Relaxed structures from a DFT study of a free-standing (101) film of 7 cation layers cut from rutile (P42/mnm) TiO2; bare

They can include metastable forms, forms that only their symmetry keeps from distorting, and reference structures, such as a clean host or a free molecule. Many lattices were held, and may come from another functional. Learned potentials proposed many of the starting structures, and made any amorphous part.

A film (28 O and 14 Ti atoms), relaxed in r2SCAN+rVV10:
42
Lattice="4.5839 0 0 0 5.4515 0 0 0 30.3" pbc="T T F"
O 3.63 0.989 6.992
O 3.294 3.715 6.988
Ti 4.383 2.422 7.786
Ti 2.538 5.146 7.787
O 1.41 1.366 8.437
O 0.929 4.092 8.439
O 3.692 2.562 9.465
O 3.226 5.286 9.466
Ti 2.198 1.436 10.141
Ti 0.138 4.16 10.142
O 0.917 0.232 10.942
O 1.417 2.957 10.943
O 3.198 1.434 11.905
O 3.722 4.159 11.906
Ti 4.556 0.203 12.686
Ti 2.341 2.926 12.697
O 0.917 1.821 13.429
O 1.418 4.547 13.429
O 3.701 0.314 14.401
O 3.215 3.04 14.4
Ti 2.307 4.591 15.149
Ti 0.016 1.863 15.152
O 1.409 0.69 15.901
O 0.923 3.414 15.9
O 3.708 1.908 16.871
O 3.207 4.632 16.872
Ti 2.268 0.8 17.612
Ti 0.053 3.528 17.606
O 1.428 2.294 18.397
O 0.903 5.021 18.393
O 3.208 0.771 19.357
O 3.709 3.496 19.359
Ti 2.427 2.293 20.158
Ti 4.487 5.018 20.159
O 0.934 1.166 20.835
O 1.399 3.893 20.834
O 3.216 2.362 21.864
O 3.697 5.088 21.861
Ti 0.243 1.305 22.514
Ti 2.087 4.032 22.514
O 1.333 0.013 23.312
O 0.995 2.739 23.309

A film (28 O and 14 Ti atoms), relaxed in r2SCAN+rVV10:
42
Lattice="4.5839 0 0 0 5.4515 0 0 0 30.4" pbc="T T F"
O 3.407 0.063 6.987
O 3.401 2.788 6.988
Ti 4.039 1.431 8.011
Ti 2.772 4.157 8.012
O 1.207 1.469 8.616
O 1.021 4.194 8.617
O 3.378 0.079 9.465
O 3.435 2.805 9.465
Ti 2.1 1.357 10.24
Ti 0.128 4.082 10.241
O 0.936 0.19 11.084
O 1.294 2.916 11.084
O 3.19 1.477 11.975
O 3.626 4.203 11.976
Ti 4.497 0.195 12.789
Ti 2.303 2.918 12.796
O 0.887 1.805 13.541
O 1.345 4.531 13.54
O 3.635 0.324 14.49
O 3.178 3.049 14.489
Ti 4.56 1.862 15.248
Ti 2.249 4.589 15.245
O 1.35 0.68 16.005
O 0.88 3.405 16.004
O 3.652 1.904 16.966
O 3.159 4.629 16.967
Ti 2.228 0.808 17.708
Ti 0.001 3.536 17.708
O 1.375 2.287 18.498
O 0.853 5.013 18.496
O 3.158 0.766 19.456
O 3.656 3.491 19.458
Ti 2.374 2.286 20.259
Ti 4.437 5.013 20.26
O 0.883 1.158 20.937
O 1.346 3.885 20.936
O 3.164 2.356 21.963
O 3.645 5.081 21.962
Ti 0.19 1.297 22.615
Ti 2.036 4.024 22.615
O 1.28 0.005 23.413
O 0.944 2.731 23.41
